Relaxed crystal structures

Ag2PbF8 (C2/m), relaxed in r2SCAN+rVV10:
{"group": "C2/m", "cell": {"a": 9.233, "b": 7.29, "c": 4.729, "beta": 103.34}, "sites": [["Ag", "4i", 0.3573, 0, 0.7027], ["Pb", "2a", 0, 0, 0], ["F", "4i", 0.1297, 0, 0.6898], ["F", "4i", 0.4178, 0, 0.2313], ["F", "8j", 0.1429, 0.1987, 0.2228]]}

Ag2SnF8 (C2/m), relaxed in r2SCAN+rVV10:
{"group": "C2/m", "cell": {"a": 9.079, "b": 7.2, "c": 4.708, "beta": 103.2}, "sites": [["Ag", "4i", 0.3567, 0, 0.7062], ["Sn", "2a", 0, 0, 0], ["F", "4i", 0.1259, 0, 0.7067], ["F", "4i", 0.4155, 0, 0.2339], ["F", "8j", 0.1356, 0.1902, 0.2196]]}

PbAu2F8 (P-1), relaxed in r2SCAN+rVV10:
{"group": "P-1", "cell": {"a": 5.716, "b": 5.307, "c": 5.884, "alpha": 101.52, "beta": 106.04, "gamma": 109.41}, "sites": [["Au", "2i", 0.2438, 0.6455, 0.565], ["Pb", "1a", 0, 0, 0], ["F", "2i", 0.2661, 0.7882, 0.9055], ["F", "2i", 0.1569, 0.1941, 0.7842], ["F", "2i", 0.2299, 0.4942, 0.2292], ["F", "2i", 0.3505, 0.1001, 0.3357]]}

Au2GeF8 (P-1), relaxed in r2SCAN+rVV10:
{"group": "P-1", "cell": {"a": 4.802, "b": 5.647, "c": 5.93, "alpha": 95.73, "beta": 107.24, "gamma": 102.17}, "sites": [["Au", "2i", 0.243, 0.6613, 0.593], ["Ge", "1a", 0, 0, 0], ["F", "2i", 0.161, 0.7505, 0.8988], ["F", "2i", 0.1979, 0.2005, 0.8652], ["F", "2i", 0.3365, 0.586, 0.3093], ["F", "2i", 0.3197, 0.0773, 0.2801]]}

Au2ThF8 (P-1), relaxed in r2SCAN+rVV10:
{"group": "P-1", "cell": {"a": 5.864, "b": 5.184, "c": 6.144, "alpha": 101.36, "beta": 107.14, "gamma": 106.99}, "sites": [["Au", "2i", 0.2341, 0.6413, 0.5579], ["Th", "1a", 0, 0, 0], ["F", "2i", 0.28, 0.7712, 0.8938], ["F", "2i", 0.1456, 0.1827, 0.7595], ["F", "2i", 0.2025, 0.5145, 0.2237], ["F", "2i", 0.3743, 0.1234, 0.3395]]}

Au2SiF8 (P-1), relaxed in r2SCAN+rVV10:
{"group": "P-1", "cell": {"a": 4.672, "b": 5.72, "c": 5.837, "alpha": 97.03, "beta": 107.6, "gamma": 101.14}, "sites": [["Au", "2i", 0.2408, 0.6676, 0.5976], ["Si", "1a", 0, 0, 0], ["F", "2i", 0.1373, 0.754, 0.9025], ["F", "2i", 0.1935, 0.1731, 0.8687], ["F", "2i", 0.3475, 0.5953, 0.3128], ["F", "2i", 0.3124, 0.0715, 0.267]]}
